Relaxed surfaces of PtZn2O4 (P21/m)

Miller indices refer to the conventional cell with roughly a = 6.0 Å, b = 12.1 Å, c = 8.6 Å, beta = 90.2°. A slab's termination, or an adsorbate's site, needn't be the most stable one. Unless it was free, the lattice is the bulk crystal's, which may come from another functional.

A (001) slab (64 O, 16 Pt and 32 Zn atoms), relaxed in r2SCAN:
112
Lattice="6.0654 0 0 0 12.1043 0 0 0 31.5791" pbc="T T F"
O 1.561 1.704 7.178
Zn 3.063 3.026 7.202
O 1.561 4.348 7.178
Pt 0.083 3.026 7.295
O 4.624 1.692 7.397
O 4.624 4.361 7.397
Zn 1.576 0.457 8.578
Zn 1.576 5.596 8.578
O 5.936 3.026 9.305
O 5.777 9.078 9.267
O 3.245 0.006 9.411
Pt 4.553 1.501 9.386
O 3.2 3.026 9.416
Pt 4.553 4.551 9.386
O 3.245 6.046 9.411
O 2.983 9.078 9.398
O 5.952 0.04 9.496
O 5.952 6.012 9.496
Zn 4.393 7.752 9.489
Zn 4.393 10.405 9.489
Zn 1.317 9.078 10.223
Zn 1.608 3.026 10.653
O 4.613 1.373 11.434
O 4.613 4.679 11.434
O 1.507 1.33 11.513
O 1.507 4.722 11.513
Pt 0.007 6.076 11.535
Pt 0.007 12.08 11.535
Zn 3.058 6.106 11.564
O 4.588 7.43 11.556
O 4.588 10.726 11.556
Zn 3.058 12.05 11.564
O 1.459 7.474 11.668
O 1.459 10.683 11.668
Zn 4.633 3.026 12.625
Zn 4.531 9.078 12.563
O 0.14 6.097 13.547
O 0.14 12.059 13.547
Zn 1.654 1.569 13.602
O 3.02 3.026 13.614
Zn 1.654 4.483 13.602
O 0.155 3.026 13.739
O 2.906 6.115 13.654
Pt 1.531 7.559 13.698
Pt 1.531 10.597 13.698
O 2.906 12.041 13.654
O 0.137 9.078 13.797
O 2.874 9.078 13.776
Zn 4.557 6.149 14.733
Zn 4.557 12.007 14.733
Zn 3.014 3.026 15.621
O 1.452 1.657 15.692
Pt 0.004 3.026 15.723
O 1.452 4.395 15.692
O 1.477 7.658 15.728
O 1.477 10.499 15.728
O 4.584 1.606 15.851
O 4.584 4.447 15.851
O 4.609 7.709 15.887
Pt 6.058 9.078 15.856
O 4.609 10.448 15.887
Zn 3.047 9.078 15.958
Zn 1.504 0.097 16.846
Zn 1.504 5.955 16.846
O 3.187 3.026 17.803
O 5.924 3.026 17.782
O 5.907 9.078 17.84
O 3.155 0.063 17.925
Pt 4.53 1.507 17.881
Pt 4.53 4.545 17.881
O 3.155 5.989 17.925
O 5.921 0.045 18.032
O 5.921 6.007 18.032
Zn 4.407 7.621 17.977
O 3.041 9.078 17.965
Zn 4.407 10.535 17.977
Zn 1.531 3.026 19.016
Zn 1.428 9.078 18.955
O 4.603 1.421 19.911
O 4.603 4.631 19.911
Pt 6.054 0.024 20.044
Zn 3.004 0.054 20.015
O 1.474 1.378 20.023
O 1.474 4.674 20.023
Zn 3.004 5.998 20.015
Pt 6.054 6.028 20.044
O 1.449 7.426 20.145
O 4.554 7.382 20.067
O 1.449 10.731 20.145
O 4.554 10.774 20.067
Zn 4.453 9.078 20.926
Zn 4.744 3.026 21.356
Zn 1.668 1.699 22.09
Zn 1.668 4.353 22.09
O 0.109 6.092 22.083
O 0.109 12.064 22.083
O 3.079 3.026 22.181
O 2.816 6.058 22.168
Pt 1.509 7.553 22.193
O 2.861 9.078 22.163
Pt 1.509 10.603 22.193
O 2.816 12.098 22.168
O 0.284 3.026 22.312
O 0.125 9.078 22.274
Zn 4.485 6.509 23.001
Zn 4.485 11.648 23.001
O 1.438 7.744 24.182
O 1.438 10.413 24.182
Pt 5.978 9.078 24.284
O 4.501 7.756 24.401
Zn 2.999 9.078 24.377
O 4.501 10.4 24.401

A (10-1) slab (96 O, 24 Pt and 48 Zn atoms), relaxed in r2SCAN:
168
Lattice="10.4571 0 0 0 12.1043 0 0 0 29.0475" pbc="T T F"
O 1.275 9.01 6.656
Pt 2.935 8.998 7.397
Zn 7.945 1.223 7.519
Zn 10.299 9.023 7.868
Zn 5.151 6.136 8.239
O 6.965 11.848 8.216
Zn 5.067 11.911 8.187
O 9.697 1.359 8.282
Zn 0.107 3.034 8.344
O 4.193 7.767 8.283
O 4.157 10.268 8.278
O 7.163 2.751 8.356
O 9.513 10.659 8.431
O 4.341 1.46 8.527
O 1.982 3.001 8.523
O 4.351 4.485 8.506
O 9.654 4.63 8.488
O 6.999 6.117 8.515
O 9.517 7.441 8.529
O 1.797 6.031 8.637
O 6.985 9.028 8.581
O 1.805 12.062 8.607
Zn 7.841 4.458 9.249
Zn 5.382 2.965 9.282
Pt 7.816 10.57 9.511
Pt 0.034 12.06 9.513
Pt 2.697 1.471 9.596
Pt 2.722 4.524 9.597
Pt 0.035 6.04 9.59
Pt 7.823 7.525 9.597
Zn 5.156 9.039 9.609
Zn 2.69 7.538 9.767
Zn 2.679 10.558 9.769
Zn 7.901 1.601 9.89
O 8.751 6.066 10.643
O 8.729 12.074 10.579
O 0.925 1.394 10.653
O 3.542 2.995 10.655
O 0.988 4.632 10.702
O 6.185 10.521 10.746
O 0.878 10.698 10.736
O 3.439 0.023 10.79
O 6.279 4.37 10.763
O 3.468 5.968 10.786
O 0.905 7.463 10.757
O 6.192 7.63 10.802
O 3.467 9.054 10.751
O 8.553 9.11 10.761
O 6.201 1.684 10.894
O 8.623 3.132 10.858
Zn 0.016 3.045 11.449
Zn 5.314 5.9 11.449
Zn 0.049 9.073 11.416
Zn 5.259 0.101 11.486
Zn 1.744 0.042 12.038
Pt 7.034 3.08 12.054
Zn 1.768 6.024 12.051
Pt 6.936 9.094 12.051
Zn 8.735 6.166 12.629
Zn 3.466 3.027 12.651
Zn 3.561 9.079 12.666
Zn 8.721 12.029 12.656
O 2.641 1.39 13.334
O 7.787 1.634 13.339
O 0.052 3.033 13.33
O 7.793 4.488 13.338
O 2.654 4.667 13.339
O 7.745 7.728 13.26
O 5.39 9.092 13.295
O 7.735 10.473 13.252
O 0.11 12.061 13.34
O 5.433 3.048 13.353
O 0.122 6.123 13.354
O 2.57 7.455 13.402
O 0.031 9.088 13.449
O 2.56 10.708 13.395
O 5.246 0.049 13.494
O 5.26 6.013 13.481
Zn 0.887 1.591 14.413
Zn 0.891 4.479 14.403
Pt 3.508 0.003 14.525
Pt 6.164 1.514 14.541
Zn 8.889 3.045 14.485
Pt 6.173 4.566 14.549
Pt 3.523 6.055 14.523
Pt 0.868 7.566 14.507
Pt 0.858 10.618 14.499
Zn 6.144 7.644 14.635
Zn 8.6 9.098 14.562
Zn 6.14 10.531 14.644
O 4.461 1.403 15.646
O 7 3.036 15.598
O 1.785 6.101 15.554
O 1.771 12.065 15.567
O 6.909 0.071 15.693
O 4.472 4.656 15.652
O 6.921 6.009 15.708
O 4.39 7.442 15.713
O 9.701 7.686 15.708
O 1.599 9.1 15.694
O 6.979 9.085 15.718
O 9.695 10.54 15.709
O 4.377 10.719 15.708
O 9.744 1.676 15.788
O 1.641 3.039 15.752
O 9.753 4.421 15.795
Zn 8.754 0.113 16.419
Zn 3.47 3.027 16.381
Zn 8.768 5.977 16.392
Zn 3.566 9.079 16.397
Pt 0.096 3.041 16.996
Zn 5.288 6.094 17.01
Pt 10.454 9.132 16.994
Zn 5.264 12.076 16.997
Zn 6.983 3.021 17.632
Zn 1.772 6.154 17.562
Zn 7.015 9.097 17.599
Zn 1.717 11.952 17.599
O 0.84 1.578 18.245
O 0.83 7.736 18.154
O 8.866 9.184 18.19
O 6.126 1.411 18.29
O 3.564 3.002 18.297
O 8.936 3.057 18.286
O 0.846 4.469 18.301
O 6.154 4.646 18.312
O 3.593 6.075 18.257
O 0.752 10.422 18.284
O 6.043 10.684 18.346
O 3.564 12.02 18.262
O 8.738 0.014 18.405
O 6.107 7.447 18.395
O 3.49 9.048 18.392
O 8.759 6.021 18.468
Zn 9.588 7.653 19.158
Zn 4.342 1.485 19.28
Zn 4.352 4.506 19.278
Zn 1.876 2.987 19.438
Pt 9.666 1.473 19.451
Pt 9.673 4.518 19.537
Pt 6.997 6.008 19.534
Pt 4.334 7.524 19.451
Pt 4.31 10.576 19.45
Pt 6.996 12.092 19.457
Zn 1.649 9.018 19.766
Zn 9.647 10.511 19.798
O 5.226 6.01 20.441
O 5.235 12.083 20.41
O 0.033 0.065 20.533
O 7.971 1.389 20.518
O 0.047 2.976 20.466
O 2.69 7.512 20.52
O 5.049 9.053 20.525
O 2.681 10.537 20.541
O 7.976 4.606 20.616
O 7.835 10.682 20.56
O 10.325 8.803 20.691
Zn 6.924 9.086 20.704
Zn 1.881 0.084 20.808
O 2.838 1.715 20.764
O 2.875 4.216 20.77
O 0.067 5.796 20.831
O 7.792 7.411 20.766
Zn 1.964 5.859 20.861
Zn 7.189 2.97 21.179
Zn 9.543 7.276 21.529
Pt 4.096 2.946 21.651
O 5.757 2.958 22.392

A (100) slab (64 O, 16 Pt and 32 Zn atoms), relaxed in r2SCAN with the first 44 atoms held:
112
Lattice="8.5212 0 0 0 12.1043 0 0 0 26.3507" pbc="T T F"
O 0.14 1.405 11.715
O 4.187 1.603 11.742
Zn 7.425 3.026 11.689
O 4.187 4.449 11.742
O 0.14 4.647 11.715
O 0.01 7.43 11.745
O 4.163 7.709 11.719
O 4.163 10.447 11.719
O 0.01 10.727 11.745
Pt 2.166 1.5 11.792
Pt 2.166 4.553 11.792
Zn 5.32 6.151 11.772
Zn 7.5 9.078 11.803
Zn 5.32 12.005 11.772
Zn 2.06 7.637 11.922
Zn 2.06 10.519 11.922
O 2.229 3.026 13.134
O 2.104 0.063 13.175
O 2.104 5.99 13.175
Zn 8.52 0 13.296
Zn 4.417 3.026 13.313
O 6.415 3.026 13.285
Zn 8.52 6.052 13.296
O 2.104 9.078 13.307
Zn 4.101 9.078 13.278
O 6.414 6.115 13.416
O 6.414 12.042 13.416
O 6.289 9.078 13.457
Zn 6.458 1.585 14.669
Zn 6.458 4.467 14.669
Zn 3.199 0.099 14.82
O 8.508 1.378 14.847
Zn 1.018 3.026 14.788
O 8.508 4.675 14.847
Zn 3.199 5.953 14.82
Pt 6.352 7.552 14.799
O 4.331 7.655 14.849
O 4.331 10.501 14.849
Pt 6.352 10.605 14.799
O 4.356 1.657 14.873
O 4.356 4.395 14.873
O 8.378 7.457 14.876
Zn 1.093 9.078 14.903
O 8.378 10.699 14.876
O 6.378 3.026 7.166
O 6.841 6.247 7.341
O 6.843 11.909 7.342
Zn 4.558 3.03 7.429
Zn 0.277 6.519 7.369
Zn 0.281 11.642 7.37
O 2.006 7.429 7.543
Zn 3.306 9.085 7.535
O 6.423 9.078 7.476
O 2.013 10.74 7.538
Zn 6.627 1.509 8.384
Zn 6.63 4.541 8.384
O 0.193 1.291 8.712
O 4.084 1.621 8.705
O 4.078 4.433 8.705
O 0.192 4.762 8.713
Pt 6.393 7.588 8.748
O 4.36 7.716 8.729
O 4.363 10.444 8.732
Pt 6.396 10.568 8.748
Zn 3.102 6.175 8.754
Zn 1.111 9.075 8.834
Zn 3.103 11.987 8.751
O 8.339 7.595 9.025
O 8.344 10.56 9.023
Zn 0.765 3.026 9.07
O 6.296 3.027 10.005
O 6.507 0.028 10.122
O 6.504 6.024 10.122
Pt 4.279 3.027 10.195
O 6.207 9.078 10.19
Pt 0.001 6.068 10.291
Pt 4.209 9.079 10.271
Pt 0.003 12.088 10.29
O 2.024 0.001 10.448
O 2.235 3.028 10.425
O 2.022 6.053 10.449
O 2.226 9.079 10.394
O 6.299 3.077 16.223
O 6.511 6.108 16.196
O 6.254 9.07 16.194
O 6.493 12.061 16.193
O 2.292 2.737 16.251
Pt 4.282 3.023 16.329
Pt 0.012 0.001 16.352
O 2.024 0.031 16.443
Pt 0.016 6.05 16.36
Pt 4.169 9.081 16.372
O 2.015 5.97 16.455
O 2.199 9.116 16.538
Zn 7.803 3.055 17.364
Zn 4.988 6.11 17.368
Zn 7.84 9.072 17.424
Zn 4.957 12.048 17.428
O 0.15 1.402 17.766
O 4.188 1.634 17.773
O 4.154 4.466 17.751
O 0.159 4.697 17.799
O 0.144 7.443 17.82
Zn 2.09 7.521 17.818
O 4.032 7.676 17.791
O 4.094 10.429 17.796
O 0.099 10.697 17.79
Pt 2.171 1.525 17.871
Pt 2.194 4.644 17.984
Zn 2.097 10.684 17.988
O 1.903 3.064 18.969
O 2.406 0.131 19.116

A (011) slab (64 O, 16 Pt and 32 Zn atoms), relaxed in r2SCAN with the first 62 atoms held:
112
Lattice="6.0654 0 0 -0.0041 14.8029 0 0 0 29.9659" pbc="T T F"
O 3.191 6.096 11.436
O 5.928 6.081 11.415
Zn 3.029 9.854 11.518
Pt 6.061 9.854 11.518
O 0.129 13.627 11.621
O 2.866 13.612 11.6
O 4.609 8.624 12.212
Zn 1.506 3.143 12.328
O 1.478 8.734 12.32
O 1.477 1.1 12.382
Pt 4.533 4.884 12.367
Zn 1.537 6.792 12.426
Pt 1.524 12.327 12.427
O 4.608 1.153 12.552
O 0.134 11.047 13.149
O 3.15 3.744 13.245
O 2.907 11.117 13.204
Pt 6.057 0.012 13.308
O 5.924 3.772 13.329
Zn 3.048 0.069 13.39
O 1.473 13.576 14.02
O 4.609 5.973 14.078
Zn 1.654 9.745 14.116
Zn 4.551 11.777 14.079
O 4.604 13.718 14.128
Zn 4.403 2.423 14.229
O 1.478 6.038 14.218
Zn 4.635 8.01 14.156
O 5.913 1.151 14.926
O 3.019 1.219 15.023
Zn 3.029 4.905 15.002
Pt 6.061 4.905 15.002
O 3.039 8.591 14.982
O 0.144 8.66 15.078
Zn 1.422 1.8 15.848
O 4.58 3.773 15.786
Zn 1.654 7.388 15.775
Zn 4.403 0.066 15.888
O 1.448 3.837 15.926
O 1.449 10.895 15.877
Zn 1.502 12.836 15.925
O 4.58 11.037 15.984
Zn 3.009 9.741 16.615
O 0.134 6.038 16.675
Pt 0 9.798 16.696
O 2.907 6.066 16.76
O 3.146 13.496 16.8
O 5.92 13.566 16.855
O 1.449 8.657 17.452
Zn 4.521 3.018 17.578
Pt 1.524 4.926 17.637
O 4.58 8.711 17.622
Pt 4.529 12.286 17.578
O 4.58 1.077 17.684
Zn 4.551 6.667 17.676
O 1.448 1.187 17.792
O 3.187 11.001 18.404
O 5.924 10.986 18.383
Zn 3.025 14.759 18.486
Pt 6.057 14.759 18.486
O 0.129 3.729 18.589
O 2.866 3.715 18.568
O 4.54 0.934 7.201
Zn 1.547 4.781 7.328
O 1.446 1.008 7.384
Zn 4.565 2.752 7.5
O 3.008 3.753 7.852
O 0.038 3.783 8.037
Zn 2.998 14.747 8.061
Pt 5.99 14.76 8.143
Zn 1.682 2.408 8.762
O 1.369 6.034 8.802
O 4.477 13.625 8.766
O 1.439 13.738 8.999
O 4.533 6.079 9.094
Zn 1.516 7.835 9.473
O 0.121 1.109 9.713
Zn 3.026 4.847 9.653
Pt 6.034 4.895 9.717
O 2.928 1.191 9.835
O 3.142 8.575 9.898
O 5.93 8.632 9.922
O 1.494 3.732 10.404
Zn 4.517 12.805 10.478
Pt 4.523 7.386 10.612
Pt 1.544 0.001 10.67
Zn 4.531 1.725 10.748
O 4.613 3.784 10.66
O 4.586 10.971 10.865
O 1.449 11.061 10.89
Zn 1.552 11.901 18.836
O 4.605 13.549 19.125
O 1.476 13.676 19.237
Pt 1.538 2.42 19.398
O 1.454 6.037 19.377
Zn 1.416 8.316 19.351
Pt 4.505 9.818 19.446
O 4.543 6.047 19.599
O 0.144 1.184 20.103
O 2.906 1.249 20.152
Zn 3.091 4.871 20.15
Pt 0.034 4.921 20.264
O 3.076 8.706 20.319
O 5.893 8.724 20.408
Zn 4.553 1.944 20.508
O 1.565 3.808 20.927
Zn 4.49 7.541 21.026
O 4.663 3.805 21.22
O 6.062 6.082 21.931
Zn 1.699 6.572 22.188
Zn 4.432 5.113 22.558
O 3.419 6.661 22.606
